Relaxed crystal structures

LaBiO2S (P3m1), relaxed in r2SCAN:
{"group": "P3m1", "cell": {"a": 4.018, "c": 6.872}, "sites": [["La", "1b", "1/3", "2/3", 0.283], ["Bi", "1c", "2/3", "1/3", 0.7222], ["O", "1b", "1/3", "2/3", 0.6334], ["O", "1c", "2/3", "1/3", 0.3831], ["S", "1a", 0, 0, 0.0023]]}

LaBi3O4S2 (Amm2), relaxed in r2SCAN:
{"group": "Amm2", "cell": {"a": 5.467, "b": 5.468, "c": 12.175}, "sites": [["La", "2a", 0, 0, 0.117], ["Bi", "2a", 0, 0, 0.4008], ["Bi", "2b", 0.5, 0, 0.5995], ["Bi", "2b", 0.5, 0, 0.8943], ["O", "8f", 0.2529, 0.2526, -0.0057], ["S", "2a", 0, 0, 0.7384], ["S", "2b", 0.5, 0, 0.2365]]}

LaBi3O4S2 (Amm2), relaxed in PBEsol:
{"group": "Amm2", "cell": {"a": 5.43, "b": 5.431, "c": 12.003}, "sites": [["La", "2a", 0, 0, 0.117], ["Bi", "2a", 0, 0, 0.3987], ["Bi", "2b", 0.5, 0, 0.6019], ["Bi", "2b", 0.5, 0, 0.8919], ["O", "8f", 0.2521, 0.2515, -0.0041], ["S", "2a", 0, 0, 0.7425], ["S", "2b", 0.5, 0, 0.2406]]}

YBi3O4S2 (Pm), relaxed in r2SCAN:
{"group": "Pm", "cell": {"a": 3.824, "b": 3.815, "c": 12.034, "beta": 90.77}, "sites": [["Y", "1b", 0.485, 0.5, 0.8875], ["Bi", "1b", 0.5322, 0.5, 0.18], ["Bi", "1a", 0.0628, 0, 0.3943], ["Bi", "1a", 0.9735, 0, 0.6858], ["O", "1a", 0.525, 0, 0.2783], ["O", "1b", 0.0305, 0.5, 0.2777], ["O", "1a", 0.4822, 0, 0.7839], ["O", "1b", 0.9813, 0.5, 0.7842], ["S", "1a", -0.003, 0, 0.0116], ["S", "1b", 0.4973, 0.5, 0.5193]]}

LaBi3O4S2 (Pc), relaxed in r2SCAN:
{"group": "Pc", "cell": {"a": 5.531, "b": 12.107, "c": 5.536, "beta": 90.87}, "sites": [["La", "2a", 0.997, 0.115, 0.253], ["Bi", "2a", 0.4979, 0.0958, 0.7497], ["Bi", "2a", 0.0704, 0.4032, 0.1735], ["Bi", "2a", 0.5752, 0.388, 0.657], ["O", "2a", 0.2549, 0.0017, 0.0017], ["O", "2a", 0.7413, -0.0004, 0.0007], ["O", "2a", 0.2999, 0.5013, 0.9424], ["O", "2a", 0.8066, 0.5048, 0.9434], ["S", "2a", 0.5114, 0.2513, 0.2484], ["S", "2a", 0.0017, 0.2463, 0.7369]]}

LaBi3O4S2 (Pm), relaxed in PBEsol:
{"group": "Pm", "cell": {"a": 3.865, "b": 3.85, "c": 12.007, "beta": 91.2}, "sites": [["La", "1b", 0.48, 0.5, 0.872], ["Bi", "1b", 0.5551, 0.5, 0.161], ["Bi", "1a", 0.0841, 0, 0.3732], ["Bi", "1a", 0.956, 0, 0.6577], ["O", "1a", 0.5473, 0, 0.2589], ["O", "1b", 0.0514, 0.5, 0.258], ["O", "1a", 0.4752, 0, 0.7548], ["O", "1b", 0.9739, 0.5, 0.7557], ["S", "1a", -0.0049, 0, -0.0004], ["S", "1b", 0.5222, 0.5, 0.495]]}

LaBi3O4S2 (P21), relaxed in r2SCAN:
{"group": "P2_1", "cell": {"a": 5.486, "b": 12.151, "c": 5.493, "beta": 90.38}, "sites": [["La", "2a", 0.0208, 0, 0.2235], ["Bi", "2a", 0.0274, 0.7844, 0.715], ["Bi", "2a", 0.4706, 0.2769, 0.7885], ["Bi", "2a", 0.4802, 0.482, 0.2771], ["O", "2a", 0.233, 0.3798, 0.5216], ["O", "2a", 0.2351, 0.3776, 0.0263], ["O", "2a", 0.2708, 0.8788, 0.4797], ["O", "2a", 0.2724, 0.8792, 0.9719], ["S", "2a", 0.0175, 0.1233, 0.734], ["S", "2a", 0.4859, 0.6209, 0.7702]]}

LaBi3O4S2 (C2/m), relaxed in r2SCAN:
{"group": "C2/m", "cell": {"a": 7.815, "b": 7.746, "c": 12.105, "beta": 92.93}, "sites": [["La", "4i", 0.2372, 0, 0.8679], ["Bi", "4i", 0.2648, 0, 0.1589], ["Bi", "8j", 0.043, 0.25, 0.3567], ["O", "4i", 0.0243, 0, 0.2513], ["O", "4i", 0.482, 0, 0.7483], ["O", "8j", 0.2317, 0.2527, 0.7469], ["S", "4g", 0, 0.2501, 0], ["S", "4i", 0.2489, 0, 0.5037]]}
